Relaxed structures from a DFT study of the aqueous equilibrium [FeF3(H2O)3] + F⁻ ⇌ [FeF4(H2O)2]⁻ + H2O

They can include metastable forms and fragments. Learned potentials proposed many of the starting structures.

A dissolved species (4 F, 1 Fe, 4 H and 2 O atoms, charge -1, sextet), relaxed in B3LYP-D4 in a continuum of water:
11
pbc="F F F"
Fe 0.75 -0.553 0.2
F 1.705 -0.836 1.809
F -0.664 -1.782 0.565
F 1.629 1.069 -0.299
F 1.774 -1.703 -0.899
O -0.536 -0.066 -1.578
O -0.591 0.884 1.287
H -0.559 0.885 -1.77
H -1.53 0.648 1.209
H -0.518 1.775 0.905
H -1.461 -0.322 -1.429

A dissolved species (4 F, 1 Fe, 2 H and 1 O atoms, charge -1, sextet), relaxed in B3LYP-D4 in a continuum of water:
8
pbc="F F F"
Fe -0.403 -0.339 -0.58
F -0.723 1.384 -1.216
F -1.245 -1.227 -2.011
F 1.301 -1.037 -0.856
F -1.43 -1.135 0.757
O 0.466 0.777 1.161
H 0.853 0.193 1.834
H 1.181 1.385 0.911

A dissolved species (4 F and 1 Fe atoms, charge -1, sextet), relaxed in B3LYP-D4 in a continuum of water:
5
pbc="F F F"
Fe 0.001 -0.001 -0.001
F 1.56 0.123 0.965
F -1.436 0.316 1.099
F -0.147 -1.687 -0.715
F 0.021 1.248 -1.348

A dissolved species (4 F, 1 Fe, 4 H and 2 O atoms, charge -1, sextet), relaxed in B3LYP-D4 in a continuum of water:
11
pbc="F F F"
Fe 0.093 0.948 -0.007
F 0.463 2.16 -1.413
F -1.782 0.794 -0.331
F 1.901 0.427 0.319
F -0.024 2.223 1.387
O -0.336 -0.671 1.49
O 0.189 -0.743 -1.485
H 0.384 -1.321 1.54
H 0.878 -1.386 -1.249
H -1.129 -1.181 1.258
H -0.639 -1.25 -1.51

A dissolved species (4 F, 1 Fe, 2 H and 1 O atoms, charge -1, sextet), relaxed in B3LYP-D4 in a continuum of water:
8
pbc="F F F"
Fe -0.438 0.599 0.254
F -1.931 -0.482 -0.01
F 0.567 0.498 1.82
F -1.398 2.145 0.74
F 0.364 1.326 -1.262
O 0.679 -1.289 -0.232
H 0.513 -1.614 -1.133
H 1.643 -1.183 -0.177

A dissolved species (4 F, 1 Fe, 2 H and 1 O atoms, charge -1, sextet), relaxed in B3LYP-D4 in a continuum of water:
8
pbc="F F F"
Fe -0.054 0.21 0.747
F -1.077 -1.255 1.258
F 0.01 1.045 2.432
F 1.783 -0.074 0.598
F -0.94 1.609 -0.115
O -0.094 -0.658 -1.326
H -0.425 0.008 -1.951
H 0.796 -0.885 -1.643

A dissolved species with 12 outer waters (4 F, 1 Fe, 28 H and 14 O atoms, charge -1, sextet), relaxed in B3LYP-D4 in a continuum of water:
47
pbc="F F F"
Fe 0.098 1.03 0.821
F 0.838 2.595 0.006
F -1.685 1.601 0.432
F 1.91 0.255 1.007
F 0.118 1.749 2.599
O -0.704 -0.766 1.644
O 0.063 0.007 -1.063
H -0.194 -1.615 1.609
H 0.655 -0.78 -1.069
H -1.626 -0.99 1.367
H -0.843 -0.315 -1.309
O 0.698 -3.106 1.576
H 0.184 -3.922 1.478
H 1.174 -2.972 0.724
O -3.717 1.172 2.091
H -3.208 1.137 2.934
H -3.03 1.458 1.443
O 3.591 1.001 -1.143
H 3.009 1.25 -1.902
H 2.984 0.832 -0.395
O 2.088 1.598 -3.395
H 1.279 2.11 -3.13
H 1.75 0.752 -3.723
O 4.233 -1.517 -2.011
H 5.049 -1.825 -1.588
H 4.114 -0.583 -1.697
O -3.3 -1.208 0.895
H -3.803 -1.972 1.212
H -3.632 -0.414 1.395
O -2.466 -0.724 -1.661
H -2.612 -1.494 -2.231
H -2.871 -0.946 -0.786
O -0.023 3.067 -2.488
H 0.225 2.936 -1.544
H -0.887 2.607 -2.594
O 1.933 -1.96 -0.543
H 2.744 -1.991 -1.103
H 2.112 -1.235 0.094
O -1.923 1.191 4.238
H -1.768 0.303 4.595
H -1.141 1.37 3.663
O -2.508 1.823 -2.809
H -2.744 1.707 -3.742
H -2.544 0.919 -2.423
O 2.333 -1.346 3.192
H 1.814 -2.102 2.86
H 2.234 -0.687 2.474

A dissolved species with 12 outer waters (4 F, 1 Fe, 28 H and 14 O atoms, charge -1, sextet), relaxed in B3LYP-D4 in a continuum of water:
47
pbc="F F F"
Fe -0.503 0.975 -0.39
F -0.078 2.623 -1.28
F -2.227 0.849 -1.23
F 1.291 0.935 0.389
F -1.283 1.848 1.164
O -0.752 -0.862 0.612
O 0.225 -0.133 -2.04
H -0.118 -1.592 0.381
H 1.145 -0.494 -1.957
H -1.648 -1.255 0.756
H -0.338 -0.925 -2.267
O 4.058 2.747 -2.472
H 3.145 2.72 -2.857
H 4.644 2.473 -3.194
O -1.249 -2.31 -2.637
H -0.912 -3.03 -2.082
H -2.14 -2.088 -2.256
O -2.402 0.494 4.78
H -1.536 0.832 4.431
H -2.24 -0.436 4.999
O 2.663 -1.29 -1.72
H 3.142 -1.643 -2.485
H 3.23 -0.568 -1.331
O 1.105 -2.732 0.053
H 0.764 -3.514 -0.407
H 1.71 -2.298 -0.593
O -3.282 -1.707 1.144
H -3.475 -0.844 1.607
H -3.395 -2.403 1.809
O 3.809 0.809 -0.513
H 3.94 1.506 -1.2
H 2.912 0.98 -0.146
O 1.491 2.652 -3.414
H 1.347 1.802 -3.856
H 0.894 2.626 -2.625
O -0.185 1.568 3.625
H 0.551 0.936 3.46
H -0.558 1.724 2.728
O -3.591 -1.389 -1.602
H -3.164 -0.502 -1.525
H -3.631 -1.679 -0.666
O 1.811 -0.189 2.753
H 1.661 0.175 1.848
H 2.714 0.075 2.981
O -3.537 0.733 2.246
H -3.23 0.629 3.178
H -2.778 1.169 1.8

A dissolved species with 12 outer waters (4 F, 1 Fe, 24 H and 12 O atoms, charge -1, sextet), relaxed in B3LYP-D4 in a continuum of water:
41
pbc="F F F"
Fe 0.31 -1.064 0.97
F 1.507 -0.031 2.03
F -0.492 -2.022 2.408
F 1.613 -2.456 0.649
F -1.069 0.312 0.977
O -3.717 -1.841 0.147
H -3.924 -0.939 -0.139
H -2.762 -1.95 -0.06
O -0.669 2.991 1.23
H -0.347 3.139 0.322
H -0.863 2.027 1.235
O -0.973 -2.087 -0.427
H -0.662 -3.019 -0.552
H -1.045 -1.686 -1.342
O 0.474 2.601 -1.41
H 0.691 1.65 -1.274
H 0.626 2.774 -2.351
O 1.138 -0.059 -0.784
H 1.005 -0.58 -1.593
H 2.131 0.09 -0.709
O 2.942 3.142 -0.015
H 2.117 3.117 -0.545
H 2.619 3.01 0.911
O 3.683 0.571 -0.503
H 3.524 1.541 -0.351
H 4.208 0.52 -1.316
O -2.141 1.254 -1.32
H -1.857 0.862 -0.463
H -1.447 1.919 -1.488
O -1.396 -0.914 -2.775
H -1.676 -0.057 -2.356
H -0.619 -0.698 -3.311
O 1.808 2.605 2.443
H 1.776 1.625 2.363
H 0.915 2.871 2.121
O -3.154 -1.932 2.92
H -2.179 -1.958 2.807
H -3.479 -1.877 1.996
O 0.353 -4.46 -0.528
H 0.053 -5.118 0.118
H 0.975 -3.874 -0.032

A dissolved species with 12 outer waters (4 F, 1 Fe, 24 H and 12 O atoms, charge -1, sextet), relaxed in B3LYP-D4 in a continuum of water:
41
pbc="F F F"
Fe -0.314 1.679 -0.663
F 1.017 1.311 0.667
F -0.451 3.516 -0.405
F -1.641 0.777 0.301
F 0.848 1.243 -2.067
O 0.787 -2.898 -0.356
H 1.202 -2.218 -0.943
H 0.056 -2.441 0.129
O 2.687 -2.247 1.658
H 3.115 -1.49 1.203
H 2.073 -2.611 0.981
O -1.169 -1.729 1.197
H -0.544 -1.415 1.888
H -1.463 -0.887 0.789
O 2.174 -1.107 -1.907
H 1.634 -0.311 -2.097
H 2.787 -0.782 -1.212
O -1.789 1.599 -2.201
H -1.541 2.035 -3.032
H -2.694 1.962 -1.933
O -0.349 -4.774 -2.016
H 0.103 -5.609 -1.828
H 0.072 -4.118 -1.406
O 3.419 0.09 0.301
H 2.625 0.652 0.448
H 4.182 0.687 0.326
O 1.323 0.426 5.3
H 2.272 0.609 5.351
H 1.18 0.101 4.378
O -4.078 2.56 -1.35
H -3.761 3.265 -0.729
H -4.594 3.024 -2.027
O 0.829 -0.509 2.756
H 1.522 -1.154 2.469
H 0.872 0.201 2.081
O -1.644 -1.3 -2.508
H -1.011 -1.538 -1.814
H -1.745 -0.332 -2.424
O -2.929 4.327 0.381
H -3.06 5.267 0.183
H -1.998 4.14 0.132
